Relaxed structures: K2HgTe2

In K2HgTe2, one Te atom in 12 was replaced by Se, Sb or Bi. All runs used one cell of 30 atoms, in which the atoms and the lattice relaxed.

K2HgTe2 (Ibam), relaxed in HSE06:
{"group": "Ibam", "cell": {"a": 7.402, "b": 14.256, "c": 7.455}, "sites": [["Hg", "4a", 0, 0, 0.25], ["K", "8j", 0.1866, 0.361, 0], ["Te", "8j", 0.2042, 0.1118, 0]]}

K2HgTe2 (Ibam), relaxed in PBEsol:
{"group": "Ibam", "cell": {"a": 7.286, "b": 14.096, "c": 7.336}, "sites": [["Hg", "4a", 0, 0, 0.25], ["K", "8j", 0.1897, 0.3621, 0], ["Te", "8j", 0.2067, 0.1137, 0]]}

K2HgTe2 (Ibam), relaxed in r2SCAN:
{"group": "Ibam", "cell": {"a": 7.369, "b": 14.287, "c": 7.376}, "sites": [["Hg", "4a", 0, 0, 0.25], ["K", "8j", 0.1911, 0.3618, 0], ["Te", "8j", 0.2076, 0.1134, 0]]}

Se substituting for Te in K2HgTe2 (Ibam), 1 in 12, relaxed in HSE06:
30
Lattice="-3.7157 7.1017 -3.7102 -3.666 -7.0786 -3.715 -14.7548 0.0537 7.4167" pbc="T T T"
Hg -7.386 0.033 -5.546
Se -5.917 1.49 -3.757
Te -5.16 -5.467 -3.689
K -5.067 -1.907 -3.731
Te -8.891 -1.557 -3.695
K -9.675 2.024 -3.721
K -5.973 4.944 -3.684
Hg -14.769 0.059 -1.857
Hg -7.312 0.082 -1.908
Te -9.534 -5.441 0.001
K -13.35 -5.06 -0.008
K -17.089 -1.923 0.003
K -9.669 -1.903 -0.046
Te -13.246 -1.523 0
Te -5.819 -1.526 -0.03
Te -16.296 1.642 0.007
Te -8.833 1.656 -0.045
K -12.422 2.022 -0.01
K -5.034 2.002 0.006
K -8.767 5.191 0.002
Te -12.596 5.557 -0.026
Hg -7.356 0.042 1.834
Hg -14.763 0.076 1.864
K -16.138 -5.071 3.741
K -12.443 -1.919 3.714
Te -16.283 -1.539 3.714
Te -13.24 1.632 3.726
K -17.241 1.956 3.713
Te -16.994 5.528 3.722
Hg -14.785 0.053 5.577

Se substituting for Te in K2HgTe2 (Ibam), 1 in 12, relaxed in PBEsol:
30
Lattice="-3.6583 7.0265 -3.6513 -3.6054 -7.0007 -3.6544 -14.5207 0.0566 7.2991" pbc="T T T"
Hg -7.275 0.026 -5.463
K -5.007 -1.871 -3.673
Se -5.808 1.499 -3.7
K -9.489 1.994 -3.664
Te -5.097 -5.381 -3.632
Te -8.771 -1.565 -3.634
K -5.859 4.9 -3.632
Hg -7.203 0.075 -1.874
Hg -14.531 0.07 -1.825
Te -9.358 -5.349 0.005
K -13.115 -5.015 -0.005
K -16.791 -1.88 0
K -9.492 -1.864 -0.033
Te -13.018 -1.528 0.002
Te -5.709 -1.532 -0.027
Te -16.052 1.659 0.01
Te -8.71 1.67 -0.042
K -12.247 1.991 -0.002
K -4.979 1.966 -0.018
K -8.657 5.155 0.004
Te -12.414 5.478 -0.024
Hg -14.528 0.078 1.836
Hg -7.236 0.052 1.808
K -15.901 -5.031 3.697
K -12.269 -1.878 3.655
Te -16.039 -1.55 3.654
Te -13.015 1.648 3.671
K -16.942 1.923 3.656
Te -16.705 5.445 3.661
Hg -14.551 0.053 5.489

Se substituting for Te in K2HgTe2 (Ibam), 1 in 12, relaxed in r2SCAN:
30
Lattice="-3.6979 7.1204 -3.6701 -3.647 -7.0954 -3.6729 -14.6838 0.0544 7.3371" pbc="T T T"
Hg -7.361 0.02 -5.492
K -5.072 -1.9 -3.691
Te -8.877 -1.587 -3.657
Se -5.871 1.515 -3.715
K -9.583 2.024 -3.686
K -5.916 4.961 -3.657
Te -5.163 -5.458 -3.65
Hg -7.29 0.07 -1.885
Hg -14.689 0.07 -1.833
Te -9.454 -5.427 0.004
K -13.251 -5.08 -0.003
K -16.964 -1.913 0.001
K -9.588 -1.898 -0.027
Te -5.768 -1.552 -0.029
Te -13.155 -1.547 0.004
Te -16.239 1.674 0.012
Te -8.818 1.685 -0.043
K -12.395 2.023 0.001
K -5.049 1.994 -0.041
K -8.764 5.215 0.002
Te -12.557 5.556 -0.023
Hg -14.688 0.079 1.849
Hg -7.314 0.053 1.817
K -16.092 -5.097 3.731
K -12.415 -1.911 3.678
Te -16.225 -1.569 3.677
Te -13.152 1.664 3.691
K -17.124 1.951 3.676
Te -16.88 5.52 3.681
Hg -14.713 0.054 5.519

Sb substituting for Te in K2HgTe2 (Ibam), 1 in 12, spin-polarized, relaxed in HSE06:
30
Lattice="-3.6393 7.1341 -3.7202 -3.7492 -7.1943 -3.7272 -14.7781 -0.1091 7.4489" pbc="T T T"
Hg -7.229 0.092 -5.534
Te -5.283 -5.627 -3.713
K -5.182 -2.177 -3.701
Te -8.867 -1.659 -3.726
Sb -5.803 1.592 -3.681
K -9.814 1.795 -3.667
K -5.914 5.255 -3.578
Hg -14.799 -0.145 -1.868
Hg -7.233 0.015 -1.875
K -13.441 -5.285 -0.053
K -9.684 -2.072 -0.123
Te -9.682 -5.673 -0.025
K -17.11 -2.11 -0.019
Te -13.289 -1.718 0.012
Te -5.881 -1.743 0.013
Te -16.294 1.492 -0.017
Te -8.919 1.483 -0.002
K -12.495 1.873 0
K -8.704 5.05 -0.001
Te -12.553 5.438 0.014
K -5.092 1.983 0.131
Hg -7.41 -0.139 1.839
Hg -14.821 -0.131 1.855
K -16.2 -5.237 3.586
K -12.466 -2.081 3.698
Te -16.389 -1.65 3.725
Te -13.291 1.492 3.711
K -16.952 1.988 3.721
Te -16.902 5.479 3.717
Hg -14.801 -0.119 5.581

Sb substituting for Te in K2HgTe2 (Ibam), 1 in 12, spin-polarized, relaxed in PBEsol:
30
Lattice="-3.5732 7.0436 -3.6622 -3.696 -7.1112 -3.6702 -14.5412 -0.1222 7.3354" pbc="T T T"
Hg -7.109 0.083 -5.44
Te -5.226 -5.541 -3.658
Te -8.733 -1.667 -3.668
K -5.107 -2.128 -3.648
Sb -5.691 1.597 -3.627
K -9.616 1.763 -3.621
K -5.796 5.186 -3.535
Hg -7.106 0.015 -1.856
Hg -14.56 -0.167 -1.837
K -9.502 -2.042 -0.111
Te -9.516 -5.589 -0.018
K -13.218 -5.253 -0.042
K -16.817 -2.09 -0.012
Te -5.778 -1.75 0.013
Te -13.054 -1.743 0.017
Te -16.053 1.477 -0.017
Te -8.795 1.481 -0.001
K -12.315 1.819 -0.007
K -8.57 4.995 -0.001
Te -12.359 5.33 0.013
K -5.034 1.942 0.116
Hg -14.578 -0.143 1.826
Hg -7.289 -0.135 1.815
K -15.977 -5.204 3.552
K -12.29 -2.059 3.651
Te -16.145 -1.667 3.67
Te -13.061 1.486 3.653
K -16.681 1.92 3.665
Te -16.618 5.362 3.661
Hg -14.562 -0.123 5.497

Sb substituting for Te in K2HgTe2 (Ibam), 1 in 12, spin-polarized, relaxed in r2SCAN:
30
Lattice="-3.6222 7.1415 -3.686 -3.7348 -7.2016 -3.6895 -14.7128 -0.1141 7.3746" pbc="T T T"
Hg -7.194 0.095 -5.479
Te -5.29 -5.608 -3.681
K -5.188 -2.159 -3.677
Te -8.852 -1.68 -3.691
Sb -5.757 1.614 -3.651
K -9.729 1.792 -3.641
K -5.859 5.266 -3.57
Hg -14.738 -0.155 -1.85
Hg -7.19 0.022 -1.864
K -9.607 -2.066 -0.101
Te -9.615 -5.659 -0.012
K -13.356 -5.308 -0.044
K -17.006 -2.11 -0.016
Te -5.829 -1.765 0.013
Te -13.207 -1.749 0.013
Te -16.255 1.505 -0.016
Te -8.903 1.505 0.002
K -12.469 1.858 -0.008
K -8.69 5.066 0.002
Te -12.521 5.416 0.006
K -5.102 1.976 0.132
Hg -14.754 -0.137 1.834
Hg -7.371 -0.135 1.822
K -16.17 -5.254 3.557
K -12.449 -2.082 3.671
Te -16.346 -1.675 3.691
Te -13.204 1.51 3.668
K -16.858 1.966 3.682
Te -16.807 5.453 3.671
Hg -14.732 -0.113 5.526

Bi substituting for Te in K2HgTe2 (Ibam), 1 in 12, spin-polarized, relaxed in HSE06:
30
Lattice="-3.6393 7.1453 -3.7237 -3.7557 -7.2092 -3.7315 -14.794 -0.1153 7.4595" pbc="T T T"
Hg -7.248 0.091 -5.551
Te -5.292 -5.625 -3.74
K -5.199 -2.179 -3.709
Te -8.878 -1.662 -3.735
Bi -5.767 1.65 -3.675
K -9.826 1.785 -3.656
K -5.95 5.33 -3.59
Hg -14.814 -0.157 -1.867
Hg -7.254 -0.006 -1.865
K -13.454 -5.308 -0.055
K -9.701 -2.09 -0.111
Te -9.696 -5.7 -0.022
K -17.126 -2.124 -0.021
Te -5.897 -1.768 0.026
Te -13.305 -1.735 0.014
Te -16.305 1.481 -0.015
Te -8.939 1.47 0.016
K -12.512 1.865 0.007
K -8.718 5.041 0.002
Te -12.562 5.436 0.023
K -5.106 1.984 0.158
Hg -7.422 -0.154 1.846
Hg -14.835 -0.152 1.856
K -16.218 -5.254 3.568
K -12.478 -2.097 3.706
Te -16.411 -1.654 3.73
Te -13.296 1.478 3.709
K -16.9 2.007 3.72
Te -16.916 5.485 3.713
Hg -14.812 -0.128 5.584

Bi substituting for Te in K2HgTe2 (Ibam), 1 in 12, spin-polarized, relaxed in PBEsol:
30
Lattice="-3.579 7.0584 -3.6635 -3.6983 -7.1241 -3.6712 -14.5616 -0.1188 7.3418" pbc="T T T"
Hg -7.131 0.087 -5.452
Te -5.23 -5.533 -3.68
K -5.126 -2.126 -3.652
Te -8.749 -1.664 -3.677
Bi -5.648 1.659 -3.618
K -9.635 1.76 -3.612
K -5.838 5.269 -3.548
Hg -14.579 -0.173 -1.834
Hg -7.134 0.002 -1.845
K -9.522 -2.054 -0.101
Te -9.53 -5.61 -0.015
K -13.228 -5.268 -0.041
K -16.839 -2.095 -0.009
Te -13.075 -1.753 0.019
Te -5.797 -1.769 0.023
Te -16.068 1.475 -0.012
Te -8.819 1.476 0.014
K -12.335 1.82 -0.002
K -8.592 4.993 -0.002
Te -12.378 5.336 0.02
K -5.049 1.947 0.145
Hg -14.594 -0.156 1.829
Hg -7.305 -0.144 1.819
K -15.993 -5.209 3.533
Te -13.065 1.48 3.649
K -12.306 -2.069 3.659
Te -16.173 -1.659 3.678
K -16.628 1.952 3.661
Te -16.642 5.38 3.659
Hg -14.574 -0.121 5.5

Bi substituting for Te in K2HgTe2 (Ibam), 1 in 12, spin-polarized, relaxed in r2SCAN:
30
Lattice="-3.6248 7.1538 -3.6899 -3.7386 -7.2138 -3.6919 -14.7305 -0.1162 7.3857" pbc="T T T"
Hg -7.211 0.099 -5.493
Te -5.297 -5.601 -3.705
K -5.205 -2.156 -3.683
Te -8.864 -1.681 -3.7
Bi -5.715 1.678 -3.644
K -9.743 1.786 -3.633
K -5.894 5.342 -3.581
Hg -7.213 0.007 -1.854
Hg -14.756 -0.165 -1.848
K -9.624 -2.08 -0.091
Te -9.629 -5.682 -0.005
K -13.368 -5.327 -0.041
K -17.025 -2.119 -0.015
Te -13.224 -1.763 0.016
Te -5.844 -1.786 0.026
Te -16.269 1.497 -0.012
Te -8.924 1.497 0.02
K -12.487 1.853 -0.004
K -8.707 5.06 0.004
Te -12.535 5.417 0.013
K -5.117 1.978 0.161
Hg -14.768 -0.153 1.837
Hg -7.385 -0.147 1.828
K -16.186 -5.265 3.538
K -12.463 -2.096 3.679
Te -16.37 -1.673 3.698
Te -13.209 1.501 3.667
K -16.809 1.989 3.68
Te -16.826 5.462 3.668
Hg -14.744 -0.117 5.531
